Relaxed structures: amorphous Si0.7La0.3O1.13N0.48 on 4H-SiC

The learned potential PET-MAD made the insulator by melting and quenching. DFT then relaxed each cell, the stacks only partly.

A periodic stack with two interfaces, and hydrogen caps where the channel is cut (C120H24La12N22O53Si148), relaxed in r2SCAN:
379
Lattice="9.2284 5.328 0 -9.2284 5.328 0 0 0 46.244" pbc="T T T"
Si 1.556 2.664 0.026
Si -3.129 5.231 0.029
Si 0.052 5.265 0.001
Si 3.071 5.269 0.043
Si -1.565 2.662 0.076
Si 6.141 5.317 0.068
Si -6.118 5.381 0.061
Si 4.561 7.919 0.062
C -7.705 4.459 0.477
C -1.525 9.711 0.528
C 0.001 1.75 0.578
C 3.117 1.823 0.629
C -1.535 4.434 0.606
C 4.628 4.423 0.637
C -3.077 7.027 0.644
C 0.032 7.067 0.629
C -4.656 4.381 0.683
C 1.544 4.401 0.704
C 3.049 7.049 0.673
C 6.134 7.094 0.691
Si 0.003 1.763 2.494
Si 3.089 1.794 2.514
Si -7.703 4.447 2.466
Si -4.622 4.428 2.539
Si -1.536 4.444 2.514
Si 1.538 4.435 2.545
Si 4.614 4.434 2.523
Si -3.079 7.089 2.517
Si 0.009 7.096 2.509
Si 3.067 7.092 2.533
Si 6.144 7.104 2.544
Si -1.525 9.757 2.472
C -1.538 0.888 3.142
C 1.538 0.888 3.142
C -6.152 3.552 3.142
C -3.076 3.552 3.142
C 0 3.552 3.142
C 3.076 3.552 3.142
C 6.152 3.552 3.142
C -4.614 6.216 3.142
C -1.538 6.216 3.142
C 1.538 6.216 3.142
C 4.614 6.216 3.142
C 0 8.88 3.142
Si -1.538 0.888 5.036
Si 1.538 0.888 5.036
Si -6.152 3.552 5.036
Si -3.076 3.552 5.036
Si 0 3.552 5.036
Si 3.076 3.552 5.036
Si 6.152 3.552 5.036
Si -4.614 6.216 5.036
Si -1.538 6.216 5.036
Si 1.538 6.216 5.036
Si 4.614 6.216 5.036
Si 0 8.88 5.036
C -3.076 1.776 5.666
C 0 1.776 5.666
C 3.076 1.776 5.666
C -7.69 4.44 5.666
C -4.614 4.44 5.666
C -1.538 4.44 5.666
C 1.538 4.44 5.666
C 4.614 4.44 5.666
C 7.69 4.44 5.666
C -3.076 7.104 5.666
C 0 7.104 5.666
C 3.076 7.104 5.666
Si -3.076 1.776 7.554
Si 0 1.776 7.554
Si 3.076 1.776 7.554
Si -7.69 4.44 7.554
Si -4.614 4.44 7.554
Si -1.538 4.44 7.554
Si 1.538 4.44 7.554
Si 4.614 4.44 7.554
Si 7.69 4.44 7.554
Si -3.076 7.104 7.554
Si 0 7.104 7.554
Si 3.076 7.104 7.554
C 0 0 8.178
C -4.614 2.664 8.178
C -1.538 2.664 8.178
C 1.538 2.664 8.178
C 4.614 2.664 8.178
C -6.152 5.328 8.178
C -3.076 5.328 8.178
C 0 5.328 8.178
C 3.076 5.328 8.178
C 6.152 5.328 8.178
C -1.538 7.992 8.178
C 1.538 7.992 8.178
Si 0 0 10.071
Si -4.614 2.664 10.071
Si -1.538 2.664 10.071
Si 1.538 2.664 10.071
Si 4.614 2.664 10.071
Si -6.152 5.328 10.071
Si -3.076 5.328 10.071
Si 0 5.328 10.071
Si 3.076 5.328 10.071
Si 6.152 5.328 10.071
Si -1.538 7.992 10.071
Si 1.538 7.992 10.071
C -3.076 1.776 10.702
C 0 1.776 10.702
C 3.076 1.776 10.702
C -7.69 4.44 10.702
C -4.614 4.44 10.702
C -1.538 4.44 10.702
C 1.538 4.44 10.702
C 4.614 4.44 10.702
C 7.69 4.44 10.702
C -3.076 7.104 10.702
C 0 7.104 10.702
C 3.076 7.104 10.702
H -3.076 1.776 11.772
H 0 1.776 11.772
H 3.076 1.776 11.772
H -7.69 4.44 11.772
H -4.614 4.44 11.772
H -1.538 4.44 11.772
H 1.538 4.44 11.772
H 4.614 4.44 11.772
H 7.69 4.44 11.772
H -3.076 7.104 11.772
H 0 7.104 11.772
H 3.076 7.104 11.772
H -3.076 1.776 15.632
H 0 1.776 15.632
H 3.076 1.776 15.632
H -7.69 4.44 15.632
H -4.614 4.44 15.632
H -1.538 4.44 15.632
H 1.538 4.44 15.632
H 4.614 4.44 15.632
H 7.69 4.44 15.632
H -3.076 7.104 15.632
H 0 7.104 15.632
H 3.076 7.104 15.632
C -3.076 1.776 16.702
C 0 1.776 16.702
C 3.076 1.776 16.702
C -7.69 4.44 16.702
C -4.614 4.44 16.702
C -1.538 4.44 16.702
C 1.538 4.44 16.702
C 4.614 4.44 16.702
C 7.69 4.44 16.702
C -3.076 7.104 16.702
C 0 7.104 16.702
C 3.076 7.104 16.702
Si 0 0 17.333
Si -4.614 2.664 17.333
Si -1.538 2.664 17.333
Si 1.538 2.664 17.333
Si 4.614 2.664 17.333
Si -6.152 5.328 17.333
Si -3.076 5.328 17.333
Si 0 5.328 17.333
Si 3.076 5.328 17.333
Si 6.152 5.328 17.333
Si -1.538 7.992 17.333
Si 1.538 7.992 17.333
C 0 0 19.227
C -4.614 2.664 19.227
C -1.538 2.664 19.227
C 1.538 2.664 19.227
C 4.614 2.664 19.227
C -6.152 5.328 19.227
C -3.076 5.328 19.227
C 0 5.328 19.227
C 3.076 5.328 19.227
C 6.152 5.328 19.227
C -1.538 7.992 19.227
C 1.538 7.992 19.227
Si -3.076 1.776 19.85
Si 0 1.776 19.85
Si 3.076 1.776 19.85
Si -7.69 4.44 19.85
Si -4.614 4.44 19.85
Si -1.538 4.44 19.85
Si 1.538 4.44 19.85
Si 4.614 4.44 19.85
Si 7.69 4.44 19.85
Si -3.076 7.104 19.85
Si 0 7.104 19.85
Si 3.076 7.104 19.85
C -3.076 1.776 21.738
C 0 1.776 21.738
C 3.076 1.776 21.738
C -7.69 4.44 21.738
C -4.614 4.44 21.738
C -1.538 4.44 21.738
C 1.538 4.44 21.738
C 4.614 4.44 21.738
C 7.69 4.44 21.738
C -3.076 7.104 21.738
C 0 7.104 21.738
C 3.076 7.104 21.738
Si -1.538 0.888 22.369
Si 1.538 0.888 22.369
Si -6.152 3.552 22.369
Si -3.076 3.552 22.369
Si 0 3.552 22.369
Si 3.076 3.552 22.369
Si 6.152 3.552 22.369
Si -4.614 6.216 22.369
Si -1.538 6.216 22.369
Si 1.538 6.216 22.369
Si 4.614 6.216 22.369
Si 0 8.88 22.369
C -1.538 0.888 24.262
C 1.538 0.888 24.262
C -6.152 3.552 24.262
C -3.076 3.552 24.262
C 0 3.552 24.262
C 3.076 3.552 24.262
C 6.152 3.552 24.262
C -4.614 6.216 24.262
C -1.538 6.216 24.262
C 1.538 6.216 24.262
C 4.614 6.216 24.262
C 0 8.88 24.262
Si 0.009 1.782 24.896
Si 3.076 1.785 24.887
Si -7.692 4.442 24.897
Si -4.62 4.435 24.857
Si -1.529 4.432 24.885
Si 1.536 4.448 24.912
Si 4.609 4.459 24.904
Si -3.084 7.111 24.855
Si -0.002 7.109 24.897
Si 3.087 7.097 24.899
Si 6.148 7.096 24.904
Si -1.532 9.768 24.883
C 3.09 1.802 26.75
C 7.699 4.451 26.747
C -3.076 1.788 26.794
C 0.032 1.802 26.782
C -7.674 4.449 26.788
C -4.621 4.44 26.759
C 1.518 4.469 26.781
C 4.616 4.499 26.789
C -3.099 7.123 26.781
C -0.027 7.125 26.764
C 3.1 7.123 26.774
C -1.538 4.429 26.86
Si -3.093 5.332 27.089
Si -1.53 2.623 27.43
Si -4.606 2.677 27.449
Si 1.58 2.701 27.406
Si 4.582 2.729 27.399
Si -9.205 5.336 27.359
Si -6.142 5.367 27.417
Si 6.182 5.351 27.44
Si -1.545 8.013 27.381
Si 1.546 7.989 27.357
Si -0.013 5.37 27.525
Si 3.043 5.37 27.46
O 1.592 7.768 28.949
O -0.069 0.114 28.995
O -1.515 2.347 29.048
O 1.876 2.742 29.047
O -6.033 5.389 28.99
O -1.891 8.046 29.012
O -4.537 2.783 29.053
N 4.595 3.053 29.104
N 2.825 5.319 29.219
N 6.449 5.257 29.198
N -0.021 5.537 29.191
Si -1.378 0.853 29.72
Si 6.104 3.641 29.751
Si 3.08 3.691 29.778
Si 1.4 6.304 29.751
Si -4.597 3.033 30.674
O -3.846 4.452 31.042
La -6.79 6.068 30.974
O 3.076 8.733 31.089
O -0.843 1.016 31.218
La -1.305 6.664 31.193
O 3.051 3.289 31.317
N 1.079 6.824 31.317
O -2.973 8.603 31.286
O 5.274 7.153 31.478
Si 1.73 8.251 31.918
N 0.891 9.705 32.142
Si -0.245 0.227 32.565
Si -3.956 4.994 32.643
O -5.131 6.161 32.575
N -2.406 5.59 32.931
O 0.864 1.389 33.201
La 4.597 3.287 33.249
O 2.266 7.88 33.436
N 7.666 5.295 33.521
O -4.37 3.836 33.678
La 5.817 7 33.694
O -1.663 7.881 33.829
N 3.948 5.6 34.097
Si -2.222 6.422 34.374
Si 2.707 6.682 34.438
Si 1.165 2.366 34.517
O 2.657 2.99 34.525
O -0.002 3.518 34.537
Si -1.465 9.358 34.641
O 1.32 5.828 34.789
La -7.241 4.45 34.98
O -3.671 6.711 35.07
Si 0.182 4.866 35.513
O -1.244 5.676 35.466
O 6.495 4.215 35.645
N -0.034 9.213 35.556
O 1.135 1.392 35.835
N 3.15 7.556 35.87
La 3.117 4.818 36.424
N 0.834 4.32 36.971
La -4.246 6.376 37.211
Si 3.473 7.955 37.448
La -1.164 9.442 37.549
O 4.177 3.163 37.569
O -6.042 4.311 37.581
O -1.708 1.332 37.807
O -2.375 7.46 37.849
La 0.567 2.242 37.91
O -4.126 2.59 37.949
O 5.294 5.291 38.315
O -8.428 5.051 38.516
Si 6.077 6.716 38.486
O 2.699 7.026 38.517
Si -6.874 5.043 38.89
O -6.447 6.626 38.935
Si 4.604 3.922 38.96
O -3.091 5.753 39.513
Si -2.463 7.3 39.491
O 3.197 4.319 39.725
N -0.918 7.73 40.026
N -3.788 8.283 40.012
O 6.282 6.895 40.107
N -6.241 4.288 40.252
La 1.834 6.135 40.479
La -3.745 4.167 40.839
O -1.509 3.446 41.013
Si -1.778 1.902 41.228
La 3.429 2.459 41.295
O -0.443 1.005 41.383
Si -0.681 8.172 41.6
Si -6.914 4.416 41.748
N 0.623 9.291 41.992
O 1.954 4.153 42.343
O -7.315 5.994 42.308
O -0.024 6.803 42.335
O 2.963 6.931 42.277
O -2.108 8.513 42.406
Si 0.332 0.209 42.604
N -3.967 6.423 42.644
O 6.639 6.816 42.571
N -5.579 4.03 42.839
Si -2.898 7.551 43.507
Si 3.118 7.836 43.587
Si -4.704 5.303 43.709
Si 1.707 4.33 43.918
Si -1.955 1.132 44.002
Si 0.124 6.85 43.961
N -0.386 0.333 44.171
N 0.341 5.247 44.515
N 1.559 7.784 44.469
O 1.588 2.848 44.634
N -1.452 7.369 44.554
O -4.037 8.147 44.599
O -1.736 2.576 44.704
O -3.393 4.962 44.667
O 3.005 5.068 44.654
O 6.18 5.496 44.692
O -5.908 5.697 44.723
O 4.34 7.737 44.685
Si 9.183 5.349 46.021
Si -1.531 7.853 46.221
Si -4.506 8.006 46.203
Si 1.561 7.955 46.209

A periodic stack with two interfaces, and hydrogen caps where the channel is cut (C120H24La12N22O53Si148), relaxed in r2SCAN:
379
Lattice="9.2284 5.328 0 -9.2284 5.328 0 0 0 45.3636" pbc="T T T"
Si 3.038 5.311 0.04
Si 6.172 5.27 0.037
Si -1.498 7.954 0.026
Si 1.576 8.013 0.017
Si -1.516 2.577 0.081
Si -4.583 7.959 0.07
Si 4.597 7.915 0.161
C -3.046 7.007 0.517
C 0.038 1.753 0.606
C -4.633 4.409 0.589
C -1.549 4.388 0.577
C 1.494 4.434 0.587
C 4.602 4.419 0.621
C -7.675 4.451 0.633
C -6.15 7.095 0.641
C 0.026 7.082 0.63
C -1.519 9.728 0.634
C 6.167 7.047 0.706
C 3.058 7.061 0.724
Si 0.014 1.772 2.498
Si 3.068 1.772 2.512
Si -7.685 4.446 2.51
Si -4.615 4.447 2.5
Si -1.545 4.438 2.491
Si 1.524 4.438 2.497
Si 4.61 4.44 2.518
Si -3.069 7.07 2.474
Si 0.01 7.098 2.513
Si -1.531 9.761 2.514
Si 3.069 7.096 2.559
Si 6.157 7.088 2.553
C -1.538 0.888 3.142
C 1.538 0.888 3.142
C -6.152 3.552 3.142
C -3.076 3.552 3.142
C 0 3.552 3.142
C 3.076 3.552 3.142
C 6.152 3.552 3.142
C -4.614 6.216 3.142
C -1.538 6.216 3.142
C 1.538 6.216 3.142
C 4.614 6.216 3.142
C 0 8.88 3.142
Si -1.538 0.888 5.036
Si 1.538 0.888 5.036
Si -6.152 3.552 5.036
Si -3.076 3.552 5.036
Si 0 3.552 5.036
Si 3.076 3.552 5.036
Si 6.152 3.552 5.036
Si -4.614 6.216 5.036
Si -1.538 6.216 5.036
Si 1.538 6.216 5.036
Si 4.614 6.216 5.036
Si 0 8.88 5.036
C -3.076 1.776 5.666
C 0 1.776 5.666
C 3.076 1.776 5.666
C -7.69 4.44 5.666
C -4.614 4.44 5.666
C -1.538 4.44 5.666
C 1.538 4.44 5.666
C 4.614 4.44 5.666
C 7.69 4.44 5.666
C -3.076 7.104 5.666
C 0 7.104 5.666
C 3.076 7.104 5.666
Si -3.076 1.776 7.554
Si 0 1.776 7.554
Si 3.076 1.776 7.554
Si -7.69 4.44 7.554
Si -4.614 4.44 7.554
Si -1.538 4.44 7.554
Si 1.538 4.44 7.554
Si 4.614 4.44 7.554
Si 7.69 4.44 7.554
Si -3.076 7.104 7.554
Si 0 7.104 7.554
Si 3.076 7.104 7.554
C 0 0 8.178
C -4.614 2.664 8.178
C -1.538 2.664 8.178
C 1.538 2.664 8.178
C 4.614 2.664 8.178
C -6.152 5.328 8.178
C -3.076 5.328 8.178
C 0 5.328 8.178
C 3.076 5.328 8.178
C 6.152 5.328 8.178
C -1.538 7.992 8.178
C 1.538 7.992 8.178
Si 0 0 10.071
Si -4.614 2.664 10.071
Si -1.538 2.664 10.071
Si 1.538 2.664 10.071
Si 4.614 2.664 10.071
Si -6.152 5.328 10.071
Si -3.076 5.328 10.071
Si 0 5.328 10.071
Si 3.076 5.328 10.071
Si 6.152 5.328 10.071
Si -1.538 7.992 10.071
Si 1.538 7.992 10.071
C -3.076 1.776 10.702
C 0 1.776 10.702
C 3.076 1.776 10.702
C -7.69 4.44 10.702
C -4.614 4.44 10.702
C -1.538 4.44 10.702
C 1.538 4.44 10.702
C 4.614 4.44 10.702
C 7.69 4.44 10.702
C -3.076 7.104 10.702
C 0 7.104 10.702
C 3.076 7.104 10.702
H -3.076 1.776 11.772
H 0 1.776 11.772
H 3.076 1.776 11.772
H -7.69 4.44 11.772
H -4.614 4.44 11.772
H -1.538 4.44 11.772
H 1.538 4.44 11.772
H 4.614 4.44 11.772
H 7.69 4.44 11.772
H -3.076 7.104 11.772
H 0 7.104 11.772
H 3.076 7.104 11.772
H -3.076 1.776 15.632
H 0 1.776 15.632
H 3.076 1.776 15.632
H -7.69 4.44 15.632
H -4.614 4.44 15.632
H -1.538 4.44 15.632
H 1.538 4.44 15.632
H 4.614 4.44 15.632
H 7.69 4.44 15.632
H -3.076 7.104 15.632
H 0 7.104 15.632
H 3.076 7.104 15.632
C -3.076 1.776 16.702
C 0 1.776 16.702
C 3.076 1.776 16.702
C -7.69 4.44 16.702
C -4.614 4.44 16.702
C -1.538 4.44 16.702
C 1.538 4.44 16.702
C 4.614 4.44 16.702
C 7.69 4.44 16.702
C -3.076 7.104 16.702
C 0 7.104 16.702
C 3.076 7.104 16.702
Si 0 0 17.333
Si -4.614 2.664 17.333
Si -1.538 2.664 17.333
Si 1.538 2.664 17.333
Si 4.614 2.664 17.333
Si -6.152 5.328 17.333
Si -3.076 5.328 17.333
Si 0 5.328 17.333
Si 3.076 5.328 17.333
Si 6.152 5.328 17.333
Si -1.538 7.992 17.333
Si 1.538 7.992 17.333
C 0 0 19.227
C -4.614 2.664 19.227
C -1.538 2.664 19.227
C 1.538 2.664 19.227
C 4.614 2.664 19.227
C -6.152 5.328 19.227
C -3.076 5.328 19.227
C 0 5.328 19.227
C 3.076 5.328 19.227
C 6.152 5.328 19.227
C -1.538 7.992 19.227
C 1.538 7.992 19.227
Si -3.076 1.776 19.85
Si 0 1.776 19.85
Si 3.076 1.776 19.85
Si -7.69 4.44 19.85
Si -4.614 4.44 19.85
Si -1.538 4.44 19.85
Si 1.538 4.44 19.85
Si 4.614 4.44 19.85
Si 7.69 4.44 19.85
Si -3.076 7.104 19.85
Si 0 7.104 19.85
Si 3.076 7.104 19.85
C -3.076 1.776 21.738
C 0 1.776 21.738
C 3.076 1.776 21.738
C -7.69 4.44 21.738
C -4.614 4.44 21.738
C -1.538 4.44 21.738
C 1.538 4.44 21.738
C 4.614 4.44 21.738
C 7.69 4.44 21.738
C -3.076 7.104 21.738
C 0 7.104 21.738
C 3.076 7.104 21.738
Si -1.538 0.888 22.369
Si 1.538 0.888 22.369
Si -6.152 3.552 22.369
Si -3.076 3.552 22.369
Si 0 3.552 22.369
Si 3.076 3.552 22.369
Si 6.152 3.552 22.369
Si -4.614 6.216 22.369
Si -1.538 6.216 22.369
Si 1.538 6.216 22.369
Si 4.614 6.216 22.369
Si 0 8.88 22.369
C -1.538 0.888 24.262
C 1.538 0.888 24.262
C -6.152 3.552 24.262
C -3.076 3.552 24.262
C 0 3.552 24.262
C 3.076 3.552 24.262
C 6.152 3.552 24.262
C -4.614 6.216 24.262
C -1.538 6.216 24.262
C 1.538 6.216 24.262
C 4.614 6.216 24.262
C 0 8.88 24.262
Si -3.079 1.781 24.897
Si -0.004 1.781 24.855
Si -7.686 4.444 24.89
Si -4.614 4.445 24.876
Si -1.53 4.449 24.897
Si 1.534 4.439 24.903
Si 4.606 4.442 24.908
Si 7.687 4.443 24.858
Si -6.148 7.104 24.902
Si -3.077 7.111 24.913
Si -0.005 7.105 24.881
Si 3.081 7.109 24.887
C -0.017 1.806 26.708
C -4.607 4.468 26.728
C 7.681 4.472 26.72
C -3.082 1.805 26.824
C 3.076 1.786 26.808
C 1.525 4.446 26.809
C -7.691 4.475 26.813
C -1.52 4.481 26.805
C 4.589 4.463 26.812
C -3.074 7.142 26.82
C -0.01 7.136 26.767
C 3.08 7.139 26.758
Si -0.022 0.046 27.329
Si 1.521 2.65 27.367
Si -4.63 2.714 27.401
Si -1.534 2.711 27.378
Si -6.121 5.337 27.399
Si 6.131 5.339 27.356
Si -3.073 5.356 27.432
Si 0.009 5.377 27.424
Si -1.537 8.046 27.375
Si 1.539 8.019 27.362
Si 4.601 2.683 27.497
Si 3.052 5.372 27.451
O 1.317 2.389 29.006
O -1.331 2.703 29.039
O -4.631 2.92 29.041
O 6.25 5.185 29.022
O 1.499 7.886 28.997
O -1.471 8.333 29.036
N -0.245 0.189 29.069
O 4.524 2.712 29.108
O -5.94 5.199 29.064
N -3.14 5.246 29.107
N 2.874 5.515 29.133
O 0.136 5.614 29.12
Si -0.1 1.817 29.623
Si 7.667 4.554 29.609
Si -4.505 4.451 29.677
Si 1.563 6.391 29.663
La 4.169 4.266 30.7
La -1.759 5.766 31.019
O 0.067 1.84 31.235
O 7.512 4.682 31.194
N -4.624 4.667 31.323
O 1.487 6.591 31.279
La -6.882 5.905 31.357
O 2.166 3.221 31.606
N 0.912 9.313 31.796
O -1.357 7.654 32.097
Si 0.683 3.101 32.247
O -0.516 4.186 32.208
Si -0.752 9.14 32.23
Si 1.67 7.888 32.304
O 4.932 3.746 32.743
O 3.287 7.958 32.684
Si -4.954 4.009 32.833
N -5.993 5.145 33.615
O 0.862 7.594 33.686
O -0.965 9.85 33.716
N 0.789 2.529 33.834
O -3.71 3.653 33.785
O 6.578 6.677 34.039
Si 4.887 3.479 34.293
O -4.255 7.201 34.646
La -1.442 3.469 34.676
Si 7.216 5.353 34.707
O 3.278 3.783 34.868
Si -5.325 5.997 34.886
O -0.524 5.545 35.031
Si 0.599 6.692 35.024
Si 1.846 2.781 35.08
N 5.901 4.408 35.257
La 4.582 7.066 35.283
N 2.153 6.23 35.445
La 0.985 9.875 35.491
O -6.696 6.686 35.581
N -0.951 0.586 35.953
O -4.684 5.04 36.036
O 0.076 7.854 36.103
Si 2.586 4.837 36.232
N 1.416 3.612 36.503
N -3 2.333 37.068
N 3.809 5.274 37.304
Si -1.722 1.172 37.367
O -2.574 6.049 37.449
Si -4.117 5.622 37.495
La 5.981 3.46 37.572
O -7.24 5.023 37.762
O -4.98 6.958 37.857
O 2.759 7.933 37.867
La -0.225 6.289 38.02
O -0.588 2.101 38.214
O 7.001 5.288 38.286
La 1.943 2.026 38.364
Si 3.228 6.408 38.456
Si -3.621 2.817 38.596
N -4.529 4.328 38.577
Si -6.288 4.061 38.676
O -1.274 7.906 39.239
O 1.908 5.96 39.264
N 4.598 6.957 39.367
Si -0.816 3.01 39.6
O -0.388 4.574 39.553
O -2.446 3.136 39.717
O 2.995 3.56 39.833
O -3.658 7.935 40.084
O -6.561 4.376 40.251
O 0.322 2.433 40.575
Si -2.062 8.1 40.626
Si 4.26 3.315 40.764
Si 4.664 6.458 40.971
La 1.312 4.663 41.362
N 4.795 4.779 41.411
La -4.182 5.247 41.364
N -1.709 9.49 41.466
O -2.144 6.686 41.62
O 3.254 6.999 41.633
O -5.552 7.299 41.629
O 0.307 6.963 41.653
N 6.096 6.912 41.808
La 0.801 9.456 41.994
Si 6.373 5.158 42.187
Si -0.854 6.693 42.727
Si -3.104 2.753 43.127
Si 3.148 1.96 43.22
N -3.179 4.557 43.339
Si 3.114 7.124 43.259
N 1.773 2.793 43.556
O -0.278 5.426 43.629
O -6.074 5.645 43.624
O -1.315 7.852 43.749
N 1.832 8.083 43.707
O 0.08 10.594 43.726
O -1.68 2.407 43.825
O 6.235 5.09 43.789
O 2.912 5.549 43.756
N 4.614 7.685 43.835
O -4.657 7.874 43.797
Si -3.098 5.119 45.124
Si 1.545 2.683 45.255
Si -6.155 5.332 45.338
Si -0.047 5.322 45.332
Si 0.019 10.634 45.326
